Relaxed surfaces of Ge2Hf2NiPS (P-3m1)

Miller indices refer to the conventional cell with roughly a = 3.8 Å, c = 20.5 Å. A slab's termination, or an adsorbate's site, needn't be the most stable one. Unless it was free, the lattice is the bulk crystal's, which may come from another functional.

A (0001) slab (4 Ge, 4 Hf, 2 Ni, 2 P and 2 S atoms), relaxed in r2SCAN:
14
Lattice="3.7346 0 0 -1.8673 3.2342 0 0 0 33.5746" pbc="T T F"
S 1.867 1.078 7.491
Hf 0 2.156 8.822
P 0 0 10.614
Ni 1.867 1.078 10.787
Hf 0 2.156 12.375
Ge 1.867 1.078 14.248
Ge 0 0 15.428
Ge 0 0 18.146
Ge 0 2.156 19.327
Hf 1.867 1.078 21.199
Ni 0 2.156 22.787
P 0 0 22.961
Hf 1.867 1.078 24.753
S 0 2.156 26.084

A (0001) slab with H added as an adsorbate (12 Ge, 1 H, 12 Hf, 6 Ni, 6 P and 6 S atoms), relaxed in r2SCAN with the first 30 atoms held:
43
Lattice="0 6.4685 0 -5.6018 3.2342 0 0 0 33.5746" pbc="T T F"
S -1.867 1.078 6.241
S -3.735 4.312 6.241
S 0 4.312 6.241
Hf -3.735 2.156 7.572
Hf 0 2.156 7.572
Hf -1.867 5.39 7.572
P 0 0 9.364
P -1.867 3.234 9.364
P -3.735 6.468 9.364
Ni -1.867 1.078 9.537
Ni -3.735 4.312 9.537
Ni 0 4.312 9.537
Hf -3.735 2.156 11.125
Hf 0 2.156 11.125
Hf -1.867 5.39 11.125
Ge -1.867 1.078 12.998
Ge -3.735 4.312 12.998
Ge 0 4.312 12.998
Ge 0 0 14.178
Ge -1.867 3.234 14.178
Ge -3.735 6.468 14.178
Ge 0 0 16.896
Ge -1.867 3.234 16.896
Ge -3.735 6.468 16.896
Ge -3.735 2.156 18.077
Ge 0 2.156 18.077
Ge -1.867 5.39 18.077
Hf -1.867 1.078 19.949
Hf -3.735 4.312 19.949
Hf 0 4.312 19.949
Ni -3.735 2.156 21.511
Ni -1.867 5.39 21.511
P 0 0.007 21.711
Ni 0 2.156 21.706
P -1.861 3.231 21.711
P -3.741 6.465 21.711
Hf -3.668 4.274 23.462
Hf 0 4.389 23.462
Hf -1.934 7.508 23.462
S 0 2.156 24.839
S -3.735 2.156 24.864
S -1.867 5.39 24.864
H 0 2.156 26.2

A (0001) slab with H added as an adsorbate (12 Ge, 1 H, 12 Hf, 6 Ni, 6 P and 6 S atoms), relaxed in r2SCAN with the first 30 atoms held:
43
Lattice="0 6.4685 0 -5.6018 3.2342 0 0 0 33.5746" pbc="T T F"
S -1.867 1.078 6.241
S -3.735 4.312 6.241
S 0 4.312 6.241
Hf -3.735 2.156 7.572
Hf 0 2.156 7.572
Hf -1.867 5.39 7.572
P 0 0 9.364
P -1.867 3.234 9.364
P -3.735 6.468 9.364
Ni -1.867 1.078 9.537
Ni -3.735 4.312 9.537
Ni 0 4.312 9.537
Hf -3.735 2.156 11.125
Hf 0 2.156 11.125
Hf -1.867 5.39 11.125
Ge -1.867 1.078 12.998
Ge -3.735 4.312 12.998
Ge 0 4.312 12.998
Ge 0 0 14.178
Ge -1.867 3.234 14.178
Ge -3.735 6.468 14.178
Ge 0 0 16.896
Ge -1.867 3.234 16.896
Ge -3.735 6.468 16.896
Ge -3.735 2.156 18.077
Ge 0 2.156 18.077
Ge -1.867 5.39 18.077
Hf -1.867 1.078 19.949
Hf -3.735 4.312 19.949
Hf 0 4.312 19.949
P 0 0 21.513
Ni 0 2.149 21.655
Ni -3.74 2.16 21.655
P -1.867 3.234 21.674
Ni -1.861 5.394 21.655
P -3.735 6.468 21.674
Hf -1.734 1.001 23.589
Hf -3.868 4.235 23.589
Hf 0 4.467 23.589
H 0 0 23.839
S -3.597 2.077 24.923
S 0 2.315 24.923
S -2.005 5.311 24.923

A (0001) slab with CO added as an adsorbate (1 C, 12 Ge, 12 Hf, 6 Ni, 1 O, 6 P and 6 S atoms), relaxed in r2SCAN with the first 30 atoms held:
44
Lattice="0 6.4685 0 -5.6018 3.2342 0 0 0 33.5746" pbc="T T F"
S -1.867 1.078 6.241
S -3.735 4.312 6.241
S 0 4.312 6.241
Hf -3.735 2.156 7.572
Hf 0 2.156 7.572
Hf -1.867 5.39 7.572
P 0 0 9.364
P -1.867 3.234 9.364
P -3.735 6.468 9.364
Ni -1.867 1.078 9.537
Ni -3.735 4.312 9.537
Ni 0 4.312 9.537
Hf -3.735 2.156 11.125
Hf 0 2.156 11.125
Hf -1.867 5.39 11.125
Ge -1.867 1.078 12.998
Ge -3.735 4.312 12.998
Ge 0 4.312 12.998
Ge 0 0 14.178
Ge -1.867 3.234 14.178
Ge -3.735 6.468 14.178
Ge 0 0 16.896
Ge -1.867 3.234 16.896
Ge -3.735 6.468 16.896
Ge -3.735 2.156 18.077
Ge 0 2.156 18.077
Ge -1.867 5.39 18.077
Hf -1.867 1.078 19.949
Hf -3.735 4.312 19.949
Hf 0 4.312 19.949
Ni 0 2.156 21.533
Ni -1.867 5.39 21.535
Ni -3.735 8.624 21.535
P 0 0 21.711
P -1.868 3.234 21.71
P -3.734 6.468 21.71
Hf -1.865 1.076 23.507
Hf -3.738 4.31 23.507
Hf -0.001 4.314 23.502
S 0 2.158 24.835
S -1.867 5.389 24.836
S -3.736 8.622 24.837
O -0.068 0.183 27.908
C -0.196 5.541 28.044
